Relaxed structures from a DFT study of Ta on Al's site in InAl7N8 (Cm)

They can include metastable forms and reference structures, such as a clean host or a free molecule. Learned potentials proposed many of the starting structures, and made any amorphous part.

A periodic cell (Al27In4N32Ta, charge -2), relaxed in r2SCAN:
64
Lattice="-5.0701 6.3149 5.4776 5.0701 6.3149 -5.4776 -5.1002 6.3149 -5.4806" pbc="T T T"
Al 0 11.026 -8.164
N -0.723 9.445 -7.447
Al -2.605 9.461 -7.317
Al -2.538 12.618 -7.296
Al -3.028 15.808 -7.285
N -0.627 12.519 -7.207
In -5.023 6.325 -5.466
N -3.136 9.475 -5.466
In -0.015 9.501 -5.484
N 2.093 9.481 -5.461
N -2.997 12.652 -5.477
N 1.921 6.307 -5.447
Al -5.08 9.504 -5.433
N -3.328 15.777 -5.4
Al -2.509 7.862 -4.556
N -5.784 8.027 -4.561
N -0.64 7.757 -4.532
Al 2.483 7.895 -4.528
N -5.757 10.947 -4.462
Al -2.531 11.085 -4.54
N -0.676 11.191 -4.489
Al -2.584 14.234 -4.515
N -5.734 14.257 -4.42
N -5.724 17.332 -4.408
Al -0.01 4.721 -2.753
N -3.03 7.801 -2.795
N -3.091 11.14 -2.753
N -3.16 4.688 -2.71
N 1.898 4.739 -2.706
Al -0.122 7.841 -2.75
N 1.796 7.819 -2.739
Al -5.03 10.932 -2.698
Al -0.13 11.098 -2.731
Al -5.08 14.19 -2.701
N -3.182 14.245 -2.681
Ta -5.315 8.22 -2.57
N -0.712 6.257 -1.969
N -6.334 9.694 -1.967
Al -2.745 9.439 -1.854
Al -7.57 12.574 -1.853
N -0.716 12.66 -1.907
Al -2.483 3.158 -1.807
N -0.564 3.165 -1.8
Al -2.599 6.29 -1.837
N -0.577 9.465 -1.841
N -5.64 12.593 -1.83
Al -2.583 12.662 -1.812
In -4.928 9.385 -0.095
N -3.122 6.312 0.036
In 0.006 6.301 -0.015
Al -5.077 6.38 0.041
N -8 12.591 -0.021
Al -5.101 12.573 0.009
N -2.679 9.492 0.085
Al -0.225 9.477 0.074
Al -7.608 10.992 0.929
Al -2.54 4.732 0.986
Al -2.495 7.874 0.98
N -5.706 11.075 0.969
Al -2.488 11.08 0.987
N -5.785 7.8 1.08
N -3.324 4.816 2.722
Al -5.084 7.883 2.78
N -3.164 7.862 2.78

A periodic cell (Al27In4N32Ta, charge -2, atomic moments summing to 1.2 μB), relaxed in r2SCAN:
64
Lattice="-5.0701 6.3149 5.4776 5.0701 6.3149 -5.4776 -5.1002 6.3149 -5.4806" pbc="T T T"
Al 0.011 11.007 -8.171
N -0.718 9.441 -7.44
Al -2.6 9.463 -7.302
Al -2.503 12.613 -7.287
Al -2.897 15.822 -7.289
N -0.612 12.485 -7.244
In -0.007 9.511 -5.478
N -2.969 12.649 -5.465
In -5.024 6.33 -5.439
N 1.922 6.297 -5.431
Al -5.088 9.482 -5.406
N -3.129 9.47 -5.446
N 2.101 9.481 -5.447
N -3.273 15.778 -5.414
N -0.623 7.761 -4.517
Al -2.496 7.867 -4.535
Al 2.513 7.888 -4.516
N -5.804 8.013 -4.547
N -5.742 10.975 -4.486
Al -2.531 11.076 -4.52
N -0.674 11.198 -4.475
Al -2.557 14.23 -4.503
N -5.712 14.265 -4.423
N -5.703 17.305 -4.415
Al 0.001 4.712 -2.752
N -3.027 7.827 -2.762
N -3.143 4.683 -2.703
N 1.907 4.744 -2.688
N 1.844 7.839 -2.709
Al -0.083 7.855 -2.74
Al -5.069 11.048 -2.729
N -3.141 11.094 -2.723
Al -0.101 11.094 -2.721
Al -5.069 14.207 -2.696
N -3.171 14.236 -2.672
Ta -5.198 8.214 -2.487
N -6.21 9.762 -2.054
N -0.698 6.264 -1.987
N -0.715 12.635 -1.891
Al -2.468 3.15 -1.792
N -0.552 3.163 -1.784
Al -2.582 6.288 -1.824
Al -2.652 9.433 -1.787
N -0.588 9.466 -1.826
Al -7.572 12.594 -1.832
N -5.645 12.638 -1.815
Al -2.583 12.644 -1.795
In -4.927 9.355 -0.095
N -3.113 6.314 0.043
In 0.032 6.319 -0.04
Al -5.089 6.406 0.027
N -7.989 12.596 0.003
Al -5.088 12.572 0.026
N -2.702 9.489 0.126
Al -0.164 9.475 0.069
Al -7.586 10.995 0.942
Al -2.531 4.737 0.988
Al -2.483 7.874 0.998
N -5.693 11.063 0.967
Al -2.475 11.072 1.007
N -5.777 7.794 1.122
N -3.297 4.816 2.74
Al -5.081 7.87 2.808
N -3.159 7.863 2.799

A periodic cell (Al27In4N32Ta, charge -4), relaxed in r2SCAN:
64
Lattice="-5.0701 6.3149 5.4776 5.0701 6.3149 -5.4776 -5.1002 6.3149 -5.4806" pbc="T T T"
Al 0.011 11.199 -8.316
N -0.652 9.486 -7.593
Al -2.518 9.511 -7.404
Al -2.512 12.629 -7.274
Al -2.702 15.764 -7.279
N -0.655 12.506 -7.119
In -0.199 9.545 -5.564
N -2.909 9.624 -5.587
N 1.904 9.512 -5.493
In -5.078 12.602 -5.479
Al -0.031 12.62 -5.389
N -2.981 12.667 -5.429
Al -5.137 15.786 -5.427
N -3.196 15.773 -5.4
In -4.902 6.367 -5.307
Al -4.956 9.395 -5.283
Al -2.702 7.909 -4.574
N -0.656 7.81 -4.491
Al 2.166 7.877 -4.538
N -5.834 10.944 -4.543
Al -2.49 11.097 -4.506
Al -2.526 14.215 -4.481
N -5.751 14.3 -4.503
N -5.855 17.194 -4.532
N -0.639 11.2 -4.36
Ta -5.039 7.92 -3.18
Al -5.028 10.804 -2.856
Al -5.049 14.202 -2.771
N -3.119 4.676 -2.701
Al 0.015 4.694 -2.685
N 1.909 4.773 -2.739
Al -0.144 7.858 -2.718
N -3.1 11.056 -2.698
N -3.134 14.221 -2.687
N 1.768 7.847 -2.643
N -2.914 7.888 -2.627
Al -0.015 11.091 -2.639
N -5.58 12.574 -1.99
N -0.693 6.247 -1.947
N -5.945 9.501 -1.885
Al -7.475 12.576 -1.93
Al -2.475 3.141 -1.753
Al -2.576 6.271 -1.818
Al -2.47 9.481 -1.823
N -0.557 9.484 -1.78
Al -2.593 12.633 -1.756
N -0.666 12.634 -1.809
N -0.531 3.133 -1.737
N -7.619 12.536 -0.113
N -3.161 6.316 0.036
In -5.081 9.406 -0.032
N -2.986 9.459 -0.003
Al -5.371 12.576 -0.034
N -3.33 12.583 -0.001
N -1.146 1.762 0.857
Al -2.586 4.695 0.931
Al -2.522 7.889 0.932
Al -2.589 11.078 0.915
Al -7.559 11.03 0.97
N -5.724 7.766 1.098
N -5.691 11.061 1.072
N -3.193 4.73 2.748
N -3.133 7.87 2.744
Al -5.056 7.863 2.854

A periodic cell (Al27In4N32Ta, charge -4, atomic moments summing to 1.2 μB), relaxed in r2SCAN:
64
Lattice="-5.0701 6.3149 5.4776 5.0701 6.3149 -5.4776 -5.1002 6.3149 -5.4806" pbc="T T T"
Al 0.01 11.046 -8.248
N -0.705 9.452 -7.522
Al -2.579 9.48 -7.353
Al -2.538 12.634 -7.308
Al -2.817 15.797 -7.325
N -0.644 12.474 -7.232
N 1.804 6.293 -5.457
N -3.035 9.539 -5.514
In -0.152 9.528 -5.511
N 1.941 9.517 -5.513
N -2.975 12.652 -5.468
N -3.245 15.744 -5.431
Al -5.068 9.387 -5.314
In -4.957 6.513 -5.246
Al -2.626 7.811 -4.575
N -0.655 7.762 -4.533
Al 2.25 7.912 -4.516
N -5.754 10.965 -4.531
Al -2.52 11.088 -4.521
Al -2.547 14.211 -4.502
N -5.721 14.301 -4.487
N -5.734 17.322 -4.488
N -0.668 11.229 -4.434
Al 0.025 4.651 -2.761
Ta -4.886 7.978 -2.799
Al -5.083 10.965 -2.782
Al -5.063 14.205 -2.753
N -3.129 4.669 -2.74
N 1.919 4.753 -2.719
N -2.785 7.827 -2.673
N 1.722 7.839 -2.665
Al -0.188 7.851 -2.737
N -3.129 11.085 -2.712
Al -0.075 11.128 -2.679
N -3.166 14.225 -2.691
N -0.664 6.198 -1.986
N -6.133 9.684 -2.038
Al -7.531 12.561 -1.902
N -5.617 12.621 -1.936
Al -2.486 3.136 -1.787
N -0.554 3.126 -1.751
Al -2.518 6.22 -1.807
Al -2.554 9.462 -1.774
N -0.581 9.504 -1.818
Al -2.586 12.648 -1.761
N -0.687 12.656 -1.788
In -4.976 9.224 -0.264
N -7.726 12.48 -0.096
N -3.1 6.292 0.036
In 0.034 6.308 -0.037
Al -5.076 6.394 0.023
Al -0.099 9.513 0.04
Al -5.263 12.525 -0.021
N -2.782 9.517 0.1
Al -7.519 10.945 0.902
N -1.082 1.847 1.035
Al -2.54 4.682 0.959
Al -2.5 7.897 0.953
N -5.64 10.952 0.967
Al -2.516 11.106 0.957
N -5.777 7.762 1.124
N -3.28 4.785 2.71
Al -5.08 7.857 2.827
N -3.151 7.861 2.764

A periodic cell (Al27In4N32Ta, charge -3, atomic moments summing to 0.6 μB), relaxed in r2SCAN:
64
Lattice="-5.0701 6.3149 5.4776 5.0701 6.3149 -5.4776 -5.1002 6.3149 -5.4806" pbc="T T T"
Al -0.019 11.002 -8.18
N -0.738 9.428 -7.448
Al -2.617 9.462 -7.313
N -0.657 12.473 -7.28
Al -2.529 12.62 -7.318
Al -2.989 15.81 -7.293
N -3.133 9.482 -5.457
In -0.024 9.53 -5.486
N -2.998 12.67 -5.498
In -5.032 6.327 -5.422
N 1.903 6.297 -5.443
Al -5.096 9.482 -5.369
N 2.082 9.484 -5.447
N -3.322 15.78 -5.406
Al -2.5 7.871 -4.558
Al -2.513 11.116 -4.556
N -0.633 7.766 -4.539
Al 2.49 7.888 -4.517
N -5.834 8 -4.55
N -5.759 10.972 -4.464
N -0.662 11.241 -4.515
Al -2.599 14.236 -4.497
N -5.736 14.256 -4.426
N -5.729 17.3 -4.422
N -2.998 7.812 -2.788
Al -0.124 7.856 -2.752
N -3.079 11.18 -2.779
N -3.167 4.685 -2.708
Al -0.02 4.709 -2.749
N 1.882 4.735 -2.709
N 1.792 7.826 -2.732
Al -5.02 10.948 -2.702
Al -0.133 11.113 -2.744
Al -5.095 14.185 -2.697
N -3.204 14.256 -2.66
Ta -5.165 8.282 -2.495
N -0.714 6.26 -1.987
N -6.303 9.733 -2.022
N -0.583 9.476 -1.854
N -0.709 12.645 -1.868
Al -2.485 3.159 -1.788
N -0.566 3.169 -1.764
Al -2.597 6.287 -1.828
Al -2.775 9.476 -1.847
Al -7.576 12.574 -1.849
N -5.65 12.6 -1.823
Al -2.576 12.674 -1.805
In -4.96 9.34 -0.069
N -3.114 6.307 0.035
In 0.005 6.302 -0.033
Al -5.101 6.497 -0.039
Al -0.229 9.471 0.048
N -8 12.594 -0.011
Al -5.105 12.567 0.012
N -2.688 9.494 0.088
Al -7.611 10.991 0.933
Al -2.544 4.738 0.991
Al -2.507 7.875 0.972
N -5.717 11.068 0.972
Al -2.497 11.073 0.986
N -5.841 7.787 1.179
N -3.328 4.821 2.727
Al -5.096 7.874 2.826
N -3.171 7.862 2.786

A periodic cell (Al27In4N32Ta, charge -1, atomic moments summing to 0.6 μB), relaxed in r2SCAN:
64
Lattice="-5.0701 6.3149 5.4776 5.0701 6.3149 -5.4776 -5.1002 6.3149 -5.4806" pbc="T T T"
Al -0.008 11.026 -8.174
N -0.73 9.465 -7.438
Al -2.614 9.466 -7.313
Al -2.575 12.605 -7.282
Al -2.933 15.819 -7.293
N -0.652 12.546 -7.207
Al -5.093 9.507 -5.475
N -3.152 9.472 -5.463
In -0.01 9.496 -5.477
N 2.1 9.476 -5.459
N -3.005 12.64 -5.461
N 1.923 6.312 -5.44
N -3.293 15.778 -5.422
Al -2.51 7.861 -4.573
N -5.739 8.038 -4.552
N -0.643 7.764 -4.516
Al 2.514 7.899 -4.524
N -5.749 10.945 -4.471
Al -2.556 11.065 -4.526
N -0.694 11.181 -4.476
Al -2.583 14.229 -4.516
N -5.737 14.271 -4.424
N -5.724 17.328 -4.416
Al -0.019 4.721 -2.766
N -3.058 7.82 -2.805
N -3.17 4.694 -2.711
N 1.889 4.742 -2.701
N 1.836 7.833 -2.722
Al -0.089 7.85 -2.745
Al -5.112 11.034 -2.705
N -3.181 11.067 -2.726
Al -0.109 11.086 -2.729
Al -5.088 14.216 -2.702
N -3.19 14.232 -2.686
Ta -5.219 8.101 -2.546
N -0.712 6.269 -1.978
N -6.224 9.668 -2.037
N -0.741 12.642 -1.929
Al -2.495 3.151 -1.812
N -0.58 3.166 -1.819
Al -2.592 6.287 -1.837
Al -2.661 9.422 -1.805
N -0.597 9.462 -1.834
Al -7.592 12.6 -1.847
N -5.665 12.635 -1.819
Al -2.612 12.636 -1.813
In -4.926 9.386 -0.097
N -3.128 6.309 0.035
In -0.003 6.313 -0.02
In -10.109 12.636 -0.011
N -8.013 12.594 -0.021
Al -5.1 12.587 0.021
Al -5.087 6.368 0.068
N -2.71 9.494 0.105
Al -0.184 9.48 0.072
Al -7.608 11 0.927
Al -2.537 4.73 0.979
Al -2.501 7.878 0.99
N -5.709 11.077 0.954
Al -2.491 11.083 0.994
N -5.784 7.804 1.067
N -3.299 4.808 2.73
Al -5.099 7.88 2.772
N -3.179 7.868 2.784

A periodic cell (Al27In4N32Ta, charge -1, atomic moments summing to 1.9 μB), relaxed in r2SCAN:
64
Lattice="-5.0701 6.3149 5.4776 5.0701 6.3149 -5.4776 -5.1002 6.3149 -5.4806" pbc="T T T"
Al -0.018 10.97 -8.202
N -0.749 9.433 -7.446
Al -2.627 9.464 -7.314
Al -2.514 12.599 -7.287
Al -2.783 15.834 -7.281
N -0.628 12.41 -7.233
Al -5.112 9.493 -5.457
N -3.162 9.466 -5.454
In -0.027 9.511 -5.494
N 2.081 9.484 -5.471
N -3 12.632 -5.463
In -5.069 6.321 -5.45
N 1.901 6.303 -5.448
N -3.235 15.78 -5.425
N -5.82 8.033 -4.555
N -0.639 7.777 -4.503
Al -2.514 7.873 -4.54
Al 2.485 7.895 -4.542
N -5.758 10.962 -4.488
Al -2.555 11.058 -4.522
N -0.694 11.178 -4.456
Al -2.569 14.206 -4.513
N -5.762 14.306 -4.461
N -5.755 17.265 -4.456
Al -0.019 4.728 -2.751
N -3.172 4.686 -2.723
N 1.883 4.741 -2.712
N -3.039 7.841 -2.75
Al -0.055 7.862 -2.739
N 1.888 7.869 -2.71
N -3.194 11.048 -2.713
Al -5.106 11.116 -2.747
Al -0.075 11.085 -2.72
Al -5.106 14.223 -2.724
N -3.201 14.221 -2.697
Ta -5.212 8.071 -2.544
N -0.706 6.28 -1.982
N -6.049 9.779 -1.94
N -0.734 12.629 -1.911
Al -2.501 3.146 -1.819
N -0.584 3.161 -1.812
Al -2.598 6.284 -1.83
Al -2.562 9.434 -1.822
N -0.592 9.468 -1.818
Al -7.599 12.619 -1.841
Al -2.61 12.631 -1.812
N -5.677 12.671 -1.828
N -3.136 6.306 0.033
In 0.001 6.327 -0.034
Al -5.107 6.356 0.025
In -5.051 9.382 -0.045
N -2.903 9.486 0.045
Al -0.078 9.472 0.045
N -8.031 12.611 -0.005
Al -5.112 12.604 0.017
Al -7.604 11.025 0.943
Al -2.547 4.737 0.965
Al -2.538 7.887 0.961
N -5.723 11.113 0.978
Al -2.533 11.057 0.971
N -5.788 7.765 1.097
N -3.258 4.791 2.744
Al -5.101 7.868 2.792
N -3.188 7.87 2.772

A periodic cell (Al27In4N32Ta, charge +1, atomic moments summing to 0.7 μB), relaxed in r2SCAN:
64
Lattice="-5.0701 6.3149 5.4776 5.0701 6.3149 -5.4776 -5.1002 6.3149 -5.4806" pbc="T T T"
Al -0.021 10.973 -8.204
N -0.738 9.452 -7.436
Al -2.619 9.465 -7.316
Al -2.565 12.584 -7.276
Al -2.719 15.829 -7.28
N -0.616 12.51 -7.193
Al -0.036 6.319 -5.451
N 1.914 6.313 -5.455
N -3.158 9.473 -5.461
In -0.006 9.484 -5.488
N 2.101 9.483 -5.478
N -2.991 12.625 -5.456
In -5.096 12.65 -5.479
Al -0.015 12.599 -5.359
Al -5.133 15.793 -5.425
N -3.191 15.792 -5.434
Al -2.514 7.885 -4.563
Al 2.5 7.898 -4.559
N -5.765 8.061 -4.579
N -0.643 7.788 -4.469
N -5.747 10.953 -4.469
Al -2.554 11.046 -4.518
Al -2.553 14.209 -4.524
N -5.761 14.328 -4.46
N -5.757 17.278 -4.458
N -0.684 11.14 -4.438
N -3.186 4.712 -2.715
N 1.895 4.745 -2.72
Al -0.016 4.756 -2.739
Ta -5.186 7.891 -2.68
N -3.114 7.875 -2.738
Al -0.003 7.873 -2.726
N 1.953 7.871 -2.708
N -3.196 11.021 -2.706
Al -5.102 11.098 -2.731
Al -0.03 11.074 -2.714
Al -5.098 14.227 -2.725
N -3.187 14.224 -2.716
N -0.694 6.314 -1.961
N -0.73 12.641 -1.965
N -5.909 9.599 -1.924
Al -2.5 3.151 -1.831
N -0.583 3.172 -1.843
Al -2.567 6.273 -1.815
Al -2.483 9.475 -1.819
N -0.558 9.47 -1.806
Al -7.592 12.639 -1.839
Al -2.613 12.632 -1.828
N -5.672 12.654 -1.818
Al 0.007 3.221 -0.024
N -3.144 6.313 0.03
In -5.061 9.491 0.015
N -2.957 9.473 0.002
N -8.047 12.63 -0.005
Al -2.529 4.732 0.96
N -5.739 7.789 1.002
Al -2.531 7.895 0.96
Al -7.619 11.054 0.95
Al -2.535 11.058 0.953
N -5.743 11.171 1.003
N -3.198 4.775 2.756
Al -5.091 7.886 2.752
N -3.181 7.879 2.759
In -5.049 6.305 5.442

A periodic cell (Al55In8N64Ta, charge +2), relaxed in r2SCAN:
128
Lattice="-10.1702 -6.3149 -0.003 10.1702 -6.3149 0.003 0.0301 -6.3149 10.9582" pbc="T T T"
N -2.938 -9.471 0.01
Al -0.114 -9.439 0.011
Al -5.072 -6.354 0.003
N -3.159 -6.31 0.027
N 2.124 -6.3 0.003
Al 5.079 -6.302 0.036
N 7.04 -6.317 0.033
N -2.958 -3.166 0.011
Al -0.021 -3.172 0.034
N 1.931 -3.165 0.026
Al -2.531 -11.049 0.963
Ta 2.479 -11.043 0.959
N -0.603 -10.938 1.016
Al -7.617 -7.964 0.975
N -0.658 -7.989 1.02
Al -2.536 -7.886 0.965
Al 7.636 -7.904 0.974
N -5.75 -7.77 1.008
Al 2.569 -7.817 0.979
N 4.436 -7.78 1.019
N -5.759 -4.837 1.012
N 4.44 -4.844 1.018
Al -2.521 -4.739 0.961
Al 2.561 -4.734 0.961
N -0.653 -4.628 1.019
N -0.652 -1.711 1.027
N -3.159 -11.069 2.763
Al 5.107 -11.063 2.815
Al -0.086 -11.037 2.8
N 1.887 -11.038 2.831
N -8.26 -7.913 2.765
Al -5.09 -7.876 2.759
N -3.181 -7.871 2.762
Al -0.011 -7.903 2.763
N 1.914 -7.915 2.764
Al 5.09 -7.867 2.767
N 6.995 -7.88 2.77
N -3.179 -4.753 2.76
Al 5.088 -4.752 2.761
Al -0.001 -4.72 2.761
N 1.915 -4.719 2.763
Al -0.011 -1.607 2.77
N -0.715 -9.461 3.529
N -5.801 -6.308 3.518
N 4.38 -6.313 3.524
N -0.707 -3.163 3.526
Al 2.498 -12.685 3.715
Al -2.502 -12.637 3.665
N -0.575 -12.638 3.671
Al -7.571 -9.486 3.662
N -5.652 -9.47 3.66
Al -2.608 -9.464 3.662
N 4.513 -9.47 3.668
Al 7.581 -9.472 3.664
Al 2.612 -9.414 3.715
Al -2.486 -6.317 3.658
N -0.568 -6.314 3.664
Al 2.494 -6.303 3.663
In -5.063 -12.629 5.479
N -2.955 -12.63 5.489
Al -0.02 -12.632 5.529
N 1.936 -12.63 5.52
In -10.15 -9.472 5.476
N -8.038 -9.47 5.484
Al -5.092 -9.472 5.515
N -3.145 -9.472 5.507
In 0.01 -9.472 5.489
N 2.124 -9.472 5.503
Al 5.086 -9.47 5.534
N 7.027 -9.473 5.508
In -5.057 -6.316 5.485
N -2.952 -6.314 5.483
Al -0.01 -6.314 5.515
N 1.945 -6.317 5.507
Al -2.526 -14.207 6.434
Al 2.563 -14.209 6.434
Al -7.607 -11.05 6.418
Al -2.525 -11.052 6.435
Al 7.649 -11.052 6.434
Al 2.565 -11.049 6.447
Al -2.524 -7.893 6.432
Al 2.563 -7.893 6.437
N -0.649 -14.1 6.494
N -0.647 -11.163 6.498
N -5.733 -10.938 6.493
N 4.44 -10.938 6.496
N -5.733 -8.006 6.49
N 4.438 -8.004 6.497
N -0.647 -7.779 6.491
N -0.644 -4.848 6.489
N -3.166 -14.223 8.245
Al 0.001 -14.182 8.228
N 1.919 -14.178 8.237
N -8.249 -11.068 8.241
Al 0.01 -11.069 8.236
N 1.925 -11.068 8.248
Al -5.072 -11.032 8.225
N -3.165 -11.033 8.246
Al 5.094 -11.032 8.237
N 7.007 -11.032 8.243
Al -5.074 -7.905 8.224
N -3.164 -7.917 8.244
Al 0.003 -7.885 8.225
N 1.919 -7.883 8.243
Al 5.095 -7.918 8.233
Al 0 -4.751 8.222
N -0.692 -12.628 9.004
N -5.784 -9.474 9
N 4.398 -9.471 9.01
N -0.696 -6.315 8.979
Al -2.486 -15.786 9.119
N -0.56 -15.785 9.132
Al 2.51 -15.766 9.058
Al -7.557 -12.645 9.06
N -5.652 -12.626 9.148
Al -2.575 -12.628 9.124
Al 2.618 -12.621 9.13
N 4.539 -12.632 9.15
Al 7.577 -12.63 9.12
Al -2.468 -9.476 9.125
N -0.552 -9.472 9.147
Al 2.51 -9.479 9.131
N -8.054 -12.672 10.94
In 10.107 -12.669 10.934
In 0.042 -12.619 10.95
In -5.007 -9.421 10.919
In -5.028 -15.79 10.953
N 1.939 -15.733 10.951

A periodic cell (Al55In8N64Ta, atomic moments summing to 1.4 μB), relaxed in r2SCAN:
128
Lattice="-10.1702 -6.3149 -0.003 10.1702 -6.3149 0.003 0.0301 -6.3149 10.9582" pbc="T T T"
N -2.934 -9.482 0.003
Al -5.118 -6.361 0.011
N -3.164 -6.325 0.017
In 0.007 -6.307 0.001
N 2.118 -6.284 0.007
Al 5.08 -6.318 0.036
N 7.033 -6.31 0.031
In -5.111 -3.193 0.017
N -2.987 -3.159 0.007
Al -0.024 -3.163 0.039
N 1.926 -3.19 0.027
Al -7.589 -7.963 0.948
Al -2.552 -4.741 0.949
Al -2.502 -11.055 0.958
Ta 2.288 -10.994 0.976
N -0.594 -10.914 1.028
N -0.687 -7.98 1.026
Al -2.555 -7.886 0.962
Al 7.634 -7.9 0.955
N -5.716 -7.828 1.018
Al 2.563 -7.833 0.96
N 4.439 -7.78 1.012
N -5.754 -4.926 0.997
N 4.435 -4.86 1.02
Al 2.555 -4.736 0.959
N -0.673 -4.622 1.017
N -0.658 -1.69 1.011
Al -5.115 -4.771 2.744
N -3.162 -11.071 2.761
Al -0.056 -11.04 2.822
N -8.256 -7.91 2.759
Al -5.094 -7.883 2.762
N -3.186 -7.874 2.771
Al -0.02 -7.907 2.76
N 1.904 -7.905 2.767
Al 5.081 -7.88 2.756
N 6.991 -7.88 2.764
N -3.193 -4.76 2.759
Al 5.087 -4.759 2.758
Al -0.012 -4.718 2.755
N 1.908 -4.716 2.765
Al -0.009 -1.597 2.752
N 1.839 -11.007 2.981
N -0.731 -9.456 3.54
N -5.809 -6.326 3.529
N 4.378 -6.318 3.525
N -0.711 -3.159 3.521
Al 7.569 -9.48 3.649
Al -2.503 -12.642 3.66
N -0.592 -12.649 3.676
Al 2.481 -12.649 3.709
Al -7.574 -9.475 3.655
N -5.652 -9.481 3.669
Al -2.609 -9.465 3.662
N 4.523 -9.475 3.666
Al 2.614 -9.438 3.704
Al -2.496 -6.314 3.654
N -0.575 -6.31 3.669
Al 2.488 -6.307 3.657
In -5.067 -12.627 5.479
N -2.958 -12.628 5.488
Al -0.015 -12.632 5.523
N 1.935 -12.639 5.534
N -8.038 -9.469 5.483
Al -5.094 -9.472 5.521
N -3.147 -9.472 5.51
In 0.028 -9.465 5.484
N 2.135 -9.457 5.515
Al 5.087 -9.478 5.515
N 7.035 -9.477 5.506
In -5.061 -6.318 5.479
N -2.952 -6.317 5.485
Al -0.009 -6.313 5.517
N 1.947 -6.31 5.508
In 0.018 -3.158 5.474
Al -2.524 -14.209 6.43
Al 2.565 -14.207 6.437
Al 7.653 -11.056 6.436
Al -7.607 -11.044 6.432
Al -2.522 -11.05 6.435
Al 2.561 -11.047 6.441
Al -2.523 -7.893 6.439
Al 2.57 -7.892 6.435
N -0.651 -14.098 6.489
N -0.644 -11.161 6.493
N -5.731 -10.936 6.494
N 4.442 -10.941 6.491
N -5.728 -8.008 6.499
N 4.448 -8.012 6.486
N -0.648 -7.776 6.497
N -0.639 -4.849 6.497
N -3.159 -14.231 8.235
Al 0 -14.183 8.225
N 1.915 -14.169 8.223
Al 5.095 -14.227 8.245
N -8.24 -11.066 8.246
Al 0.005 -11.065 8.237
N 1.921 -11.067 8.245
Al 10.181 -11.069 8.243
Al -5.072 -11.031 8.233
N -3.16 -11.03 8.241
Al 5.092 -11.04 8.232
N 7.006 -11.04 8.242
N -3.161 -7.91 8.248
Al 0.01 -7.876 8.235
N 1.923 -7.894 8.217
Al 5.104 -7.921 8.223
N -0.695 -12.628 9.003
N -5.787 -9.473 9.008
N 4.399 -9.476 9.002
N -0.683 -6.313 9.011
Al -2.484 -15.79 9.115
N -0.577 -15.782 9.115
Al 2.495 -15.749 9.092
Al -7.528 -12.666 9.068
N -5.618 -12.641 9.107
Al -2.586 -12.632 9.129
Al 2.607 -12.622 9.135
N 4.532 -12.631 9.148
Al 7.6 -12.63 9.137
Al -2.481 -9.473 9.138
N -0.558 -9.469 9.147
Al 2.505 -9.475 9.133
N 1.86 -15.593 10.9
N -7.946 -12.8 10.861
In 5.15 -9.504 10.947
Al -0.065 -15.729 10.955
In -10.084 -12.643 10.951
